Relaxed structures: Ag3Sn with Zn on 1 of 6 Sn sites

The cell and atoms relaxed within their starting symmetry. The learned potential PET-MAD chose the sites of any additives.

The crystal (Ag18Sn5Zn), relaxed in r2SCAN:
24
Lattice="7.0369 0.0118 -0.0181 3.2451 6.9267 -0.0012 0.5491 1.5858 9.083" pbc="T T T"
Ag 4.531 5.041 0.254
Ag 2.29 3.155 0.532
Sn 6.399 2.878 0.983
Ag 4.132 0.989 1.242
Ag 1.277 0.683 1.785
Sn 9.304 5.733 2.032
Ag 6.375 5.425 2.569
Ag 4.188 3.572 2.8
Ag 8.266 3.298 3.324
Ag 6.062 1.447 3.572
Sn 3.145 1.113 4.031
Ag 4.157 6.143 4.3
Ag 8.27 5.809 4.786
Zn 6.075 3.957 5.06
Ag 3.225 3.695 5.509
Ag 0.864 1.851 5.794
Ag 5.082 1.538 6.275
Ag 6.053 6.468 6.508
Sn 3.14 6.244 7.04
Ag 7.905 4.354 7.229
Ag 5.091 4.052 7.76
Sn 2.821 2.182 8.056
Ag 6.923 1.891 8.552
Ag 7.909 6.92 8.776
